Relaxed structures from a DFT study of these cases:
- bis(tert-butylimido)bis(dimethylamido)molybdenum adsorbed on Cu2O(100) with 5.6 bridging OH per nm² (a model of copper's native oxide)
- the reaction O-H* + Mo(NtBu)2(NMe2)2 → O-Mo(NtBu)2(NMe2)* + HNMe2 (Mo(NtBu)2(NMe2)2 = bis(tert-butylimido)bis(dimethylamido)molybdenum) on Cu2O(100) with 5.6 bridging OH per nm² (a model of copper's native oxide)
- the reaction O-H* + Mo(NtBu)2(NMe2)2 → O-Mo(NtBu)(NHtBu)(NMe2)2* (Mo(NtBu)2(NMe2)2 = bis(tert-butylimido)bis(dimethylamido)molybdenum) on Cu2O(100) with 5.6 bridging OH per nm² (a model of copper's native oxide)
- the reaction Mo(NtBu)2(NMe2)2 → Mo(NtBu)2(NMe2)* + NMe2* (with further changes of bonds; Mo(NtBu)2(NMe2)2 = bis(tert-butylimido)bis(dimethylamido)molybdenum) on Cu2O(100) with 5.6 bridging OH per nm² (a model of copper's native oxide)

They can include metastable forms and reference structures, such as a clean host or a free molecule. Learned potentials proposed many of the starting structures, and made any amorphous part.

A slab (C12Cu64H46MoN4O40), relaxed in r2SCAN+rVV10 with the first 56 atoms held:
167
Lattice="11.9648 0 0 0 11.9648 0 0 0 32.5" pbc="T T F"
H 2.984 0.804 6.008
H 8.967 0.816 6.012
H 5.975 3.802 6.002
H 11.955 3.81 6.005
H 2.991 6.791 6.003
H 8.97 6.787 6
H -0.001 9.783 6.015
H 5.982 9.79 6.003
O 5.976 2.989 6.521
O 11.957 2.994 6.521
O 2.989 5.976 6.522
O 8.971 5.975 6.521
O 5.98 8.975 6.521
O 11.962 8.967 6.53
O 2.984 11.954 6.526
O 8.966 11.963 6.525
Cu 1.565 0.014 7.71
Cu 4.402 0.014 7.711
Cu 7.549 0.019 7.712
Cu 10.384 0.017 7.71
Cu 1.411 3.013 7.706
Cu 4.558 3.011 7.706
Cu 7.394 3.013 7.707
Cu 10.54 3.014 7.707
Cu 1.57 6.001 7.706
Cu 4.406 5.999 7.708
Cu 7.552 5.999 7.706
Cu 10.388 6.001 7.708
Cu 1.416 8.988 7.714
Cu 4.563 8.997 7.706
Cu 7.397 8.995 7.708
Cu 10.542 8.988 7.713
O 5.975 0.001 8.656
O 2.984 2.988 8.651
O 8.967 2.99 8.653
O 5.98 5.982 8.652
O 11.962 5.983 8.652
O 2.992 8.972 8.655
O 8.968 8.971 8.656
O 11.957 11.963 8.655
Cu 2.983 1.487 9.714
Cu 5.978 1.505 9.71
Cu 8.969 1.488 9.714
Cu 11.958 1.503 9.708
Cu 2.985 4.491 9.708
Cu 5.98 4.481 9.716
Cu 8.97 4.493 9.71
Cu 11.96 4.482 9.714
Cu 2.989 7.469 9.715
Cu 5.978 7.486 9.708
Cu 8.969 7.469 9.718
Cu 11.961 7.485 9.71
Cu 2.986 10.476 9.71
Cu 5.977 10.464 9.718
Cu 8.969 10.476 9.71
Cu 11.958 10.46 9.715
O 8.993 -0.001 10.785
O 0.018 2.989 10.788
O 6.002 2.988 10.792
O 2.936 5.977 10.788
O 8.954 5.979 10.794
O 6.001 8.971 10.794
O 11.941 8.969 10.793
O 2.994 11.962 10.79
Cu 4.437 5.968 11.844
Cu 7.441 5.979 11.839
Cu 4.491 8.955 11.847
Cu 4.499 11.948 11.846
Cu 1.514 2.986 11.86
Cu 4.51 2.983 11.867
Cu 7.502 3.006 11.86
Cu 10.507 3.031 11.879
Cu 1.452 5.974 11.876
Cu 10.426 5.978 11.893
Cu 10.471 8.95 11.898
Cu 1.478 8.958 11.852
Cu 7.484 8.97 11.887
Cu 7.513 11.945 11.866
Cu 1.509 11.953 11.869
Cu 10.487 11.963 11.852
O 3.012 2.984 12.932
O 9.004 3.064 12.93
O 5.938 5.956 12.898
O 2.986 8.953 12.905
O 0.01 11.95 12.93
O 6.005 11.92 12.906
O 11.923 5.966 12.954
O 8.978 8.974 12.969
Cu 5.97 4.368 13.831
Cu 5.894 7.529 13.849
Cu 3.038 1.401 13.865
Cu 6.014 1.521 13.852
Cu 9.086 1.486 13.854
Cu 0.112 1.555 13.873
Cu 0.121 4.379 13.867
Cu 3.02 4.56 13.883
Cu 8.779 4.609 13.901
Cu 2.997 7.383 13.866
Cu 8.773 7.426 13.933
Cu 0.088 7.551 13.873
Cu 0.084 10.378 13.877
Cu 5.901 10.358 13.859
Cu 3.021 10.529 13.852
Cu 9.085 10.574 13.862
O 9.156 0.057 15.017
O 5.984 2.941 15.023
O 8.462 6.007 15.046
O 5.768 8.944 15.037
O 3.025 11.943 15.049
O 0.187 2.965 15.066
O 2.996 5.978 15.076
O 0.142 8.965 15.069
H 10.015 0.05 15.459
H 1.046 2.961 15.508
H 6.816 2.974 15.513
H 0.999 8.97 15.515
H 3.854 11.931 15.545
H 3.829 5.993 15.565
H 6.542 8.943 15.615
H 9.005 5.979 15.877
H 11.554 5.609 16.021
H 10.066 3.766 16.35
H 8.312 9.41 16.316
H 5.984 5.341 16.473
H 10.697 9.919 16.885
C 11.293 6.011 17.014
H 11.364 7.098 16.971
H 7.825 10.963 17.001
H 5.518 7.682 17.238
C 7.982 9.909 17.236
C 9.773 4.157 17.334
H 4.479 4.824 17.285
C 5.555 4.977 17.411
N 9.94 5.606 17.375
H 8.73 3.898 17.525
H 6.003 4.007 17.633
H 7.046 9.466 17.581
H 0.078 5.629 17.722
H 10.249 11.437 17.704
C 10.378 10.359 17.832
H 10.401 3.65 18.082
H 4.095 7.214 18.177
C 5.183 7.32 18.211
C 9.062 9.728 18.304
C 5.836 5.975 18.539
N 9.286 8.323 18.524
H 11.165 10.192 18.571
N 7.263 6.11 18.661
Mo 8.938 6.621 18.778
H 5.436 8.063 18.97
H 8.451 11.439 19.489
C 8.61 10.366 19.622
H 4.212 5.295 19.805
C 5.293 5.436 19.868
H 7.677 9.91 19.959
H 5.754 4.476 20.106
H 9.366 10.217 20.394
N 9.575 6.163 20.573
H 5.509 6.136 20.677
H 10.961 7.73 20.708
H 8.255 4.547 20.803
C 10.531 6.949 21.33
C 8.986 5.11 21.38
H 9.76 4.416 21.732
H 11.344 6.312 21.704
H 10.05 7.415 22.202
H 8.488 5.529 22.266

A slab (C12Cu64H46MoN4O40), relaxed in r2SCAN+rVV10 with the first 56 atoms held:
167
Lattice="11.9648 0 0 0 11.9648 0 0 0 32.5" pbc="T T F"
H 2.984 0.804 6.008
H 8.967 0.816 6.012
H 5.975 3.802 6.002
H 11.955 3.81 6.005
H 2.991 6.791 6.003
H 8.97 6.787 6
H -0.001 9.783 6.015
H 5.982 9.79 6.003
O 5.976 2.989 6.521
O 11.957 2.994 6.521
O 2.989 5.976 6.522
O 8.971 5.975 6.521
O 5.98 8.975 6.521
O 11.962 8.967 6.53
O 2.984 11.954 6.526
O 8.966 11.963 6.525
Cu 1.565 0.014 7.71
Cu 4.402 0.014 7.711
Cu 7.549 0.019 7.712
Cu 10.384 0.017 7.71
Cu 1.411 3.013 7.706
Cu 4.558 3.011 7.706
Cu 7.394 3.013 7.707
Cu 10.54 3.014 7.707
Cu 1.57 6.001 7.706
Cu 4.406 5.999 7.708
Cu 7.552 5.999 7.706
Cu 10.388 6.001 7.708
Cu 1.416 8.988 7.714
Cu 4.563 8.997 7.706
Cu 7.397 8.995 7.708
Cu 10.542 8.988 7.713
O 5.975 0.001 8.656
O 2.984 2.988 8.651
O 8.967 2.99 8.653
O 5.98 5.982 8.652
O 11.962 5.983 8.652
O 2.992 8.972 8.655
O 8.968 8.971 8.656
O 11.957 11.963 8.655
Cu 2.983 1.487 9.714
Cu 5.978 1.505 9.71
Cu 8.969 1.488 9.714
Cu 11.958 1.503 9.708
Cu 2.985 4.491 9.708
Cu 5.98 4.481 9.716
Cu 8.97 4.493 9.71
Cu 11.96 4.482 9.714
Cu 2.989 7.469 9.715
Cu 5.978 7.486 9.708
Cu 8.969 7.469 9.718
Cu 11.961 7.485 9.71
Cu 2.986 10.476 9.71
Cu 5.977 10.464 9.718
Cu 8.969 10.476 9.71
Cu 11.958 10.46 9.715
O 5.956 2.991 10.791
O 11.955 2.99 10.787
O 3.027 5.977 10.784
O 8.966 5.977 10.794
O 6.018 8.97 10.789
O 11.92 8.971 10.791
O 2.986 11.962 10.793
O 8.982 11.961 10.794
Cu 1.526 5.987 11.842
Cu 10.48 5.987 11.839
Cu 1.471 9.003 11.825
Cu 4.515 9.001 11.842
Cu 1.502 0.002 11.881
Cu 1.484 2.965 11.858
Cu 4.476 2.964 11.882
Cu 7.452 2.975 11.856
Cu 10.46 2.973 11.854
Cu 4.519 5.972 11.859
Cu 7.49 5.971 11.889
Cu 7.488 8.957 11.894
Cu 10.453 8.971 11.899
Cu 4.484 11.962 11.863
Cu 7.494 11.955 11.874
Cu 10.469 11.962 11.878
O 0.003 0.003 12.949
O 2.972 2.926 12.937
O 8.955 2.944 12.91
O 0.022 6.011 12.895
O 2.988 9.051 12.858
O 5.987 11.955 12.927
O 5.994 5.974 12.955
O 8.969 8.962 12.986
Cu 0.006 4.433 13.838
Cu 3 4.544 13.805
Cu 9.093 4.518 13.844
Cu 3.05 7.462 13.768
Cu 3.015 1.353 13.888
Cu 9.013 1.389 13.884
Cu 0.029 1.573 13.9
Cu 6.028 1.559 13.881
Cu 6.026 4.395 13.892
Cu 9.136 7.378 13.898
Cu 0.082 7.569 13.87
Cu 5.985 7.555 13.891
Cu 0.071 10.398 13.895
Cu 6.008 10.388 13.883
Cu 9.022 10.542 13.916
Cu 3.028 10.577 13.874
O 3.203 6.017 14.883
O 11.918 3.022 15.023
O 9.243 5.926 15.028
O 6.057 2.971 15.076
O 0.124 8.976 15.075
O 5.994 8.977 15.08
O 3.051 11.934 15.132
O 9.044 11.961 15.103
H 10.121 5.865 15.444
H 6.909 2.966 15.532
H 0.984 8.973 15.517
H 9.897 0.004 15.557
H 0.725 3.125 15.621
H 6.831 8.971 15.562
H 3.915 11.926 15.564
H 2.63 6.073 15.673
H 3.428 2.458 16.101
H 3.058 8.475 16.153
H 3.673 4.174 16.45
H 4.715 6.651 16.779
C 3.274 3.245 16.851
H 1.484 1.302 16.965
N 1.853 3.366 17.168
H 9.3 4.707 17.179
H 9.771 7.091 17.204
H 11.451 7.648 17.231
C 2.895 8.668 17.219
N 11.212 5.564 17.379
H 1.887 9.062 17.377
H 3.613 9.433 17.521
H 10.576 3.565 17.573
N 2.164 6.379 17.568
C 1.353 2.102 17.705
H 3.855 2.968 17.743
C 10.756 6.925 17.656
C 10.214 4.577 17.772
C 4.529 6.864 17.834
H 0.29 2.169 17.945
Mo 1.082 5.033 17.948
C 3.102 7.387 18.036
H 5.252 7.613 18.167
H 4.68 5.949 18.411
H 1.897 1.819 18.618
H 10.661 7.108 18.737
H 9.953 4.662 18.838
C 2.852 7.682 19.515
N 0.985 4.739 19.664
H 1.828 8.03 19.668
H 3.542 8.451 19.868
H 2.999 6.779 20.108
H 0.346 2.41 20.782
H 2.736 3.216 20.966
H 10.972 3.548 20.996
C 0.971 4.467 21.075
C 0.014 3.294 21.329
H 3.08 4.908 21.352
C 2.386 4.085 21.525
H 11.45 5.987 21.495
H 1.155 6.549 21.662
C 0.485 5.707 21.832
H 11.946 3.053 22.394
H 2.393 3.843 22.59
H 0.447 5.502 22.904

A slab (C12Cu64H46MoN4O40), relaxed in r2SCAN+rVV10 with the first 56 atoms held:
167
Lattice="11.9648 0 0 0 11.9648 0 0 0 32.5" pbc="T T F"
H 2.984 0.804 6.008
H 8.967 0.816 6.012
H 5.975 3.802 6.002
H 11.955 3.81 6.005
H 2.991 6.791 6.003
H 8.97 6.787 6
H -0.001 9.783 6.015
H 5.982 9.79 6.003
O 5.976 2.989 6.521
O 11.957 2.994 6.521
O 2.989 5.976 6.522
O 8.971 5.975 6.521
O 5.98 8.975 6.521
O 11.962 8.967 6.53
O 2.984 11.954 6.526
O 8.966 11.963 6.525
Cu 1.565 0.014 7.71
Cu 4.402 0.014 7.711
Cu 7.549 0.019 7.712
Cu 10.384 0.017 7.71
Cu 1.411 3.013 7.706
Cu 4.558 3.011 7.706
Cu 7.394 3.013 7.707
Cu 10.54 3.014 7.707
Cu 1.57 6.001 7.706
Cu 4.406 5.999 7.708
Cu 7.552 5.999 7.706
Cu 10.388 6.001 7.708
Cu 1.416 8.988 7.714
Cu 4.563 8.997 7.706
Cu 7.397 8.995 7.708
Cu 10.542 8.988 7.713
O 5.975 0.001 8.656
O 2.984 2.988 8.651
O 8.967 2.99 8.653
O 5.98 5.982 8.652
O 11.962 5.983 8.652
O 2.992 8.972 8.655
O 8.968 8.971 8.656
O 11.957 11.963 8.655
Cu 2.983 1.487 9.714
Cu 5.978 1.505 9.71
Cu 8.969 1.488 9.714
Cu 11.958 1.503 9.708
Cu 2.985 4.491 9.708
Cu 5.98 4.481 9.716
Cu 8.97 4.493 9.71
Cu 11.96 4.482 9.714
Cu 2.989 7.469 9.715
Cu 5.978 7.486 9.708
Cu 8.969 7.469 9.718
Cu 11.961 7.485 9.71
Cu 2.986 10.476 9.71
Cu 5.977 10.464 9.718
Cu 8.969 10.476 9.71
Cu 11.958 10.46 9.715
O 2.97 0 10.79
O 5.997 2.989 10.786
O 11.943 2.989 10.791
O 3.05 5.978 10.788
O 8.972 5.977 10.795
O 5.966 8.969 10.791
O 11.9 8.97 10.793
O 8.989 11.962 10.788
Cu 1.484 3 11.849
Cu 1.546 5.978 11.838
Cu 10.489 5.967 11.838
Cu 1.439 8.987 11.847
Cu 4.454 8.986 11.837
Cu 4.474 11.941 11.849
Cu 1.482 0.007 11.871
Cu 10.466 0.002 11.881
Cu 4.502 2.99 11.851
Cu 7.473 2.99 11.878
Cu 10.46 2.979 11.881
Cu 4.536 5.984 11.877
Cu 7.507 5.985 11.905
Cu 7.432 8.946 11.896
Cu 10.412 8.961 11.88
Cu 7.5 11.922 11.858
O 2.996 3.015 12.899
O 0.041 5.96 12.885
O 2.949 9.032 12.89
O 5.99 11.886 12.895
O 11.958 0.011 12.954
O 8.961 2.978 12.953
O 6.018 5.985 12.977
O 8.921 8.94 12.967
Cu 5.941 1.488 13.838
Cu 5.918 4.353 13.83
Cu 0.007 7.538 13.831
Cu 2.976 7.464 13.845
Cu 2.923 10.613 13.834
Cu 8.997 1.4 13.889
Cu 2.957 1.453 13.857
Cu 0.03 1.587 13.897
Cu 0.055 4.397 13.856
Cu 9.16 4.54 13.892
Cu 3.029 4.584 13.853
Cu 9.148 7.37 13.891
Cu 5.77 7.554 13.903
Cu 5.801 10.363 13.896
Cu 11.928 10.386 13.876
Cu 8.993 10.519 13.898
O 5.887 2.909 15.007
O 2.883 6.027 14.985
O 11.857 8.943 15.028
O 2.857 0.05 15.051
O 0.033 3.008 15.081
O 9.315 5.954 15.073
O 5.505 8.97 15.067
O 8.987 11.947 15.073
H 10.209 5.958 15.442
H 6.707 2.907 15.517
H 3.654 0.031 15.595
H 0.863 3.011 15.575
H 0.668 8.943 15.604
H 9.811 11.947 15.576
H 6.874 5.54 15.813
H 3.461 6.052 15.765
H 6.131 8.941 15.8
H 3.145 9.058 16.182
H 2.858 3.766 16.295
H 7.695 7.731 16.382
H 1.232 5.759 16.587
H 1.845 10.105 16.8
C 6.686 5.354 16.883
H 5.862 4.647 16.973
C 2.509 9.271 17.048
H 4.81 10.737 17.035
H 7.603 4.899 17.283
H 1.927 8.375 17.28
C 2.722 3.535 17.357
C 7.42 7.579 17.44
H 1.923 2.794 17.465
C 1.101 5.447 17.625
N 6.37 6.59 17.563
H 3.651 3.086 17.716
H 0.27 4.737 17.678
H 3.539 11.758 17.762
H 8.338 7.251 17.946
H 7.109 8.527 17.882
C 4.202 10.904 17.929
N 3.501 5.716 18.064
C 2.386 4.801 18.159
H 0.847 6.322 18.227
C 3.383 9.647 18.248
N 4.295 8.569 18.538
Mo 4.735 6.865 18.606
H 4.871 11.142 18.758
H 1.803 10.709 19.287
C 2.505 9.894 19.48
C 2.19 4.422 19.634
H 1.33 3.757 19.744
H 1.94 8.993 19.726
H 3.076 3.913 20.017
H 5.636 4.543 20.018
H 2.021 5.319 20.233
H 3.12 10.164 20.34
N 5.127 6.527 20.495
C 5.563 5.202 20.886
H 4.711 8.414 21.283
H 6.552 5.241 21.363
H 4.863 4.746 21.6
C 5.007 7.424 21.622
H 5.962 7.508 22.16
H 4.259 7.058 22.34

A slab (C12Cu64H46MoN4O40), relaxed in r2SCAN+rVV10 with the first 56 atoms held:
167
Lattice="11.9648 0 0 0 11.9648 0 0 0 32.5" pbc="T T F"
H 2.984 0.804 6.008
H 8.967 0.816 6.012
H 5.975 3.802 6.002
H 11.955 3.81 6.005
H 2.991 6.791 6.003
H 8.97 6.787 6
H -0.001 9.783 6.015
H 5.982 9.79 6.003
O 5.976 2.989 6.521
O 11.957 2.994 6.521
O 2.989 5.976 6.522
O 8.971 5.975 6.521
O 5.98 8.975 6.521
O 11.962 8.967 6.53
O 2.984 11.954 6.526
O 8.966 11.963 6.525
Cu 1.565 0.014 7.71
Cu 4.402 0.014 7.711
Cu 7.549 0.019 7.712
Cu 10.384 0.017 7.71
Cu 1.411 3.013 7.706
Cu 4.558 3.011 7.706
Cu 7.394 3.013 7.707
Cu 10.54 3.014 7.707
Cu 1.57 6.001 7.706
Cu 4.406 5.999 7.708
Cu 7.552 5.999 7.706
Cu 10.388 6.001 7.708
Cu 1.416 8.988 7.714
Cu 4.563 8.997 7.706
Cu 7.397 8.995 7.708
Cu 10.542 8.988 7.713
O 5.975 0.001 8.656
O 2.984 2.988 8.651
O 8.967 2.99 8.653
O 5.98 5.982 8.652
O 11.962 5.983 8.652
O 2.992 8.972 8.655
O 8.968 8.971 8.656
O 11.957 11.963 8.655
Cu 2.983 1.487 9.714
Cu 5.978 1.505 9.71
Cu 8.969 1.488 9.714
Cu 11.958 1.503 9.708
Cu 2.985 4.491 9.708
Cu 5.98 4.481 9.716
Cu 8.97 4.493 9.71
Cu 11.96 4.482 9.714
Cu 2.989 7.469 9.715
Cu 5.978 7.486 9.708
Cu 8.969 7.469 9.718
Cu 11.961 7.485 9.71
Cu 2.986 10.476 9.71
Cu 5.977 10.464 9.718
Cu 8.969 10.476 9.71
Cu 11.958 10.46 9.715
O 6.014 2.992 10.784
O 11.887 2.991 10.777
O 3.055 5.975 10.79
O 8.93 5.978 10.797
O 0.045 8.974 10.793
O 5.89 8.971 10.8
O 3.013 11.957 10.786
O 9.023 11.963 10.794
Cu 1.448 2.941 11.794
Cu 4.516 2.969 11.833
Cu 1.529 5.977 11.79
Cu 10.468 6.033 11.809
Cu 7.433 8.987 11.804
Cu 10.473 8.997 11.803
Cu 4.513 11.96 11.848
Cu 1.549 0.017 11.892
Cu 7.523 0.018 11.858
Cu 10.517 0.035 11.879
Cu 7.475 3.007 11.89
Cu 10.406 3.009 11.87
Cu 4.538 5.972 11.858
Cu 7.459 5.985 11.908
Cu 1.502 8.987 11.919
Cu 4.46 8.942 11.974
O 2.977 2.849 12.809
O 0.038 6.089 12.83
O 8.955 9.007 12.84
O 6.012 0.041 12.91
O 0.059 0.076 12.956
O 8.942 3.015 12.986
O 5.964 6.003 12.999
O 2.956 8.97 13.049
Cu 11.833 4.49 13.735
Cu 9.057 7.44 13.815
Cu 11.843 7.635 13.807
Cu 9.004 10.575 13.813
Cu 3.136 1.361 13.865
Cu 8.989 1.425 13.904
Cu 6.045 1.606 13.879
Cu 11.893 1.646 13.9
Cu 2.611 4.22 13.948
Cu 6.041 4.422 13.924
Cu 9.069 4.608 13.897
Cu 6.223 7.591 13.88
Cu 6.163 10.435 13.85
Cu 11.827 10.471 13.871
Cu 3.17 10.619 13.883
Cu 2.564 8.325 14.731
H 2.549 6.347 14.814
O 11.669 3.117 14.947
O 9.179 6.055 15.047
O 6.355 9.03 15.039
O 11.518 9.034 14.978
O 3.277 0.023 15.135
O 6.029 2.998 15.102
O 8.983 11.947 15.066
O 2.348 5.49 15.242
H 10.063 6.06 15.45
H 7.246 9.066 15.413
H 4.17 0.053 15.506
H 6.859 2.992 15.596
H 0.405 3.336 15.647
H 9.815 11.943 15.556
H 0.182 8.982 15.708
H 4.412 6.734 16.285
H 3.318 3.505 16.443
H 4.592 8.486 16.456
H 2.377 2.021 16.632
N 2.572 7.772 16.56
H 9.734 7.895 16.709
C 4.03 7.615 16.806
C 2.532 3.031 17.037
N 1.291 3.796 16.993
H 2.638 9.828 17.123
Mo 1.567 5.849 17.168
H 1.052 9.049 17.328
N 11.868 6.408 17.383
C 2.129 8.898 17.407
H 9.401 5.433 17.52
H 10.832 8.95 17.603
H 0.264 2.101 17.688
H 11.291 3.6 17.695
C 10.141 8.111 17.697
C 0.312 3.181 17.885
H 4.211 7.49 17.879
H 2.906 2.924 18.068
C 10.834 6.881 18.297
H 9.324 8.422 18.353
C 9.795 5.765 18.481
H 2.346 8.69 18.461
N 2.37 5.815 18.715
H 0.559 3.318 18.948
H 10.235 4.915 19.002
H 4.516 4.25 19.09
H 5.076 5.925 19.065
H 8.964 6.144 19.08
H 0.193 8.053 19.554
C 4.532 5.185 19.652
C 11.431 7.246 19.656
C 3.102 5.659 19.947
H 11.936 6.384 20.092
H 3.679 7.749 20.12
H 2.397 3.639 20.319
H 10.642 7.575 20.336
H 5.073 5.021 20.587
C 3.142 6.996 20.699
C 2.392 4.61 20.815
H 2.133 7.359 20.896
H 1.357 4.897 21.005
H 3.659 6.867 21.652
H 2.908 4.513 21.773

A slab (C12Cu64H46MoN4O40), relaxed in r2SCAN+rVV10 with the first 56 atoms held:
167
Lattice="11.9648 0 0 0 11.9648 0 0 0 32.5" pbc="T T F"
H 2.984 0.804 6.008
H 8.967 0.816 6.012
H 5.975 3.802 6.002
H 11.955 3.81 6.005
H 2.991 6.791 6.003
H 8.97 6.787 6
H -0.001 9.783 6.015
H 5.982 9.79 6.003
O 5.976 2.989 6.521
O 11.957 2.994 6.521
O 2.989 5.976 6.522
O 8.971 5.975 6.521
O 5.98 8.975 6.521
O 11.962 8.967 6.53
O 2.984 11.954 6.526
O 8.966 11.963 6.525
Cu 1.565 0.014 7.71
Cu 4.402 0.014 7.711
Cu 7.549 0.019 7.712
Cu 10.384 0.017 7.71
Cu 1.411 3.013 7.706
Cu 4.558 3.011 7.706
Cu 7.394 3.013 7.707
Cu 10.54 3.014 7.707
Cu 1.57 6.001 7.706
Cu 4.406 5.999 7.708
Cu 7.552 5.999 7.706
Cu 10.388 6.001 7.708
Cu 1.416 8.988 7.714
Cu 4.563 8.997 7.706
Cu 7.397 8.995 7.708
Cu 10.542 8.988 7.713
O 5.975 0.001 8.656
O 2.984 2.988 8.651
O 8.967 2.99 8.653
O 5.98 5.982 8.652
O 11.962 5.983 8.652
O 2.992 8.972 8.655
O 8.968 8.971 8.656
O 11.957 11.963 8.655
Cu 2.983 1.487 9.714
Cu 5.978 1.505 9.71
Cu 8.969 1.488 9.714
Cu 11.958 1.503 9.708
Cu 2.985 4.491 9.708
Cu 5.98 4.481 9.716
Cu 8.97 4.493 9.71
Cu 11.96 4.482 9.714
Cu 2.989 7.469 9.715
Cu 5.978 7.486 9.708
Cu 8.969 7.469 9.718
Cu 11.961 7.485 9.71
Cu 2.986 10.476 9.71
Cu 5.977 10.464 9.718
Cu 8.969 10.476 9.71
Cu 11.958 10.46 9.715
O 6.026 2.989 10.794
O 11.941 2.988 10.784
O 2.919 5.979 10.784
O 8.959 5.978 10.796
O 6.003 8.971 10.793
O 11.961 8.968 10.791
O 3.003 11.963 10.791
O 8.985 11.963 10.788
Cu 1.49 2.976 11.825
Cu 4.519 2.984 11.845
Cu 4.427 5.971 11.824
Cu 7.436 5.966 11.833
Cu 4.506 0.007 11.855
Cu 7.508 0.006 11.879
Cu 7.512 2.99 11.884
Cu 10.485 3.011 11.902
Cu 1.433 5.974 11.872
Cu 10.423 5.966 11.907
Cu 10.485 8.94 11.883
Cu 1.493 8.991 11.858
Cu 4.502 8.996 11.859
Cu 7.501 8.964 11.866
Cu 1.515 11.943 11.869
Cu 10.474 11.936 11.863
O 6.004 0.015 12.929
O 2.998 2.984 12.876
O 5.919 5.942 12.883
O 8.993 8.943 12.949
O 2.996 9.052 12.916
O 0.009 11.905 12.922
O 9 3.027 12.979
O 11.918 5.935 12.969
Cu 3.054 1.43 13.849
Cu 0.181 4.327 13.842
Cu 3.032 4.56 13.824
Cu 3.022 7.468 13.844
Cu 5.962 7.54 13.799
Cu 9.035 1.436 13.889
Cu 0.133 1.5 13.871
Cu 5.981 1.581 13.884
Cu 5.922 4.375 13.857
Cu 8.712 4.583 13.912
Cu 8.757 7.384 13.89
Cu 0.088 7.521 13.889
Cu 0.103 10.362 13.911
Cu 6.045 10.395 13.856
Cu 9.021 10.527 13.878
Cu 3.061 10.625 13.87
O 3.23 6.009 14.935
O 0.247 2.912 15.047
O 6.128 8.946 14.997
O 9.043 11.962 15.045
O 3.119 0.061 15.095
O 5.914 2.983 15.091
O 8.501 5.993 15.093
O 0.101 8.938 15.061
H 7.581 6.04 15.388
H 3.995 0.099 15.504
H 1.114 2.885 15.474
H 9.875 11.951 15.535
H 6.743 2.995 15.587
H 5.362 8.95 15.582
H 10.825 5.839 15.697
H 0.885 8.876 15.65
H 2.725 6.003 15.773
H 3.158 3.692 16.333
H 3.663 9.806 16.292
H 0.13 4.939 16.561
H 4.89 5.479 16.72
C 11.22 5.57 16.686
H 3.893 8.069 16.659
H 9.982 7.978 16.775
H 1.635 10.907 16.913
C 3.474 9.008 17.028
H 10.432 4.994 17.191
N 2.041 8.864 17.227
C 3.043 3.557 17.413
N 11.558 6.763 17.432
H 2.018 3.252 17.637
H 3.721 2.756 17.716
N 2.454 5.886 17.729
C 10.406 7.596 17.713
C 1.453 10.128 17.665
C 4.809 5.305 17.796
H 0.372 10.025 17.782
H 3.996 9.284 17.958
H 5.528 4.532 18.079
Mo 1.347 7.209 18.132
C 3.386 4.856 18.156
H 9.628 7.024 18.236
H 5.056 6.227 18.327
H 10.684 8.45 18.334
H 1.878 10.462 18.623
C 3.268 4.638 19.664
N 1.266 7.564 19.843
H 2.255 4.324 19.924
H 3.971 3.87 19.992
H 3.484 5.566 20.197
H 0.227 9.779 20.89
H 11.026 8.457 21.069
C 1.132 7.841 21.246
H 2.704 9.334 21.235
C 0.004 8.862 21.439
H 11.836 6.114 21.592
H 3.264 7.699 21.616
C 2.454 8.414 21.768
H 1.594 5.814 21.865
C 0.793 6.543 21.987
H 11.851 9.109 22.497
H 2.381 8.638 22.834
H 0.659 6.74 23.053
